Relaxed crystal structures

FeMoO4 (P2/c), relaxed in r2SCAN+U:
{"group": "P2/c", "cell": {"a": 5.427, "b": 5.444, "c": 5.652, "beta": 115.95}, "sites": [["Fe", "2f", 0.5, 0.6324, 0.25], ["Mo", "2e", 0, 0.1423, 0.25], ["O", "4g", 0.1834, 0.1129, 0.6464], ["O", "4g", 0.2805, 0.3584, 0.3402]]}

FeMoO4 (Cmcm), relaxed in r2SCAN+U:
{"group": "Cmcm", "cell": {"a": 5.804, "b": 8.632, "c": 6.545}, "sites": [["Fe", "4a", 0, 0, 0], ["Mo", "4c", 0, 0.3532, 0.25], ["O", "8g", 0.2533, 0.4725, 0.25], ["O", "8f", 0, 0.2343, 0.0335]]}

FeMoO4 (P-1), relaxed in r2SCAN+U:
{"group": "P-1", "cell": {"a": 4.745, "b": 5.722, "c": 4.964, "alpha": 88.88, "beta": 89.7, "gamma": 86.48}, "sites": [["Fe", "2i", 0.494, 0.6731, 0.2453], ["Mo", "2i", 0.0225, 0.1854, 0.2508], ["O", "2i", 0.212, 0.8903, 0.4307], ["O", "2i", 0.7829, 0.8921, 0.0565], ["O", "2i", 0.2483, 0.3763, 0.4014], ["O", "2i", 0.7402, 0.3757, 0.1103]]}

Mg2FeMoO6 (P1), relaxed in r2SCAN+U:
{"group": "P1", "cell": {"a": 5.14, "b": 5.152, "c": 5.476, "alpha": 117.19, "beta": 90.99, "gamma": 119.63}, "sites": [["Mg", "1a", 0, 0, 0], ["Mg", "1a", 0.4956, 0.9931, 0.492], ["Fe", "1a", 0.7164, 0.4312, 0.1434], ["Mo", "1a", 0.2016, 0.4048, 0.6129], ["O", "1a", 0.1038, 0.5063, 0.3163], ["O", "1a", 0.3041, 0.235, 0.8078], ["O", "1a", 0.3938, 0.2158, 0.3223], ["O", "1a", 0.5689, 0.8562, 0.7953], ["O", "1a", 0.8202, 0.9331, 0.3294], ["O", "1a", 0.9384, 0.5101, 0.7985]]}

FeMoO4 (I-4m2), relaxed in r2SCAN+U:
{"group": "I-4m2", "cell": {"a": 5.948, "c": 8.965}, "sites": [["Fe", "2a", 0, 0, 0], ["Mo", "2c", 0, 0.5, 0.25], ["O", "8i", 0.2584, 0, 0.8641]]}

FeMo2O7 (P-1), relaxed in r2SCAN+U:
{"group": "P-1", "cell": {"a": 5.503, "b": 5.507, "c": 7.937, "alpha": 90.49, "beta": 109.56, "gamma": 119.92}, "sites": [["Fe", "1a", 0, 0, 0], ["Mo", "2i", 0.1725, 0.5871, 0.7573], ["O", "1g", 0, 0.5, 0.5], ["O", "2i", 0.0331, 0.7114, 0.1638], ["O", "2i", 0.1614, 0.8746, 0.8395], ["O", "2i", 0.453, 0.3234, 0.1676]]}

FeMo2O7 (C2/c), relaxed in r2SCAN+U:
{"group": "C2/c", "cell": {"a": 9.523, "b": 5.508, "c": 16, "beta": 114.12}, "sites": [["Fe", "4a", 0, 0, 0], ["Mo", "8f", 0.4142, 0.9999, 0.1213], ["O", "4e", 0, 0.498, 0.25], ["O", "8f", 0.2236, 0.0982, 0.0801], ["O", "8f", 0.421, 0.7084, 0.0821], ["O", "8f", 0.5196, 0.1942, 0.0838]]}
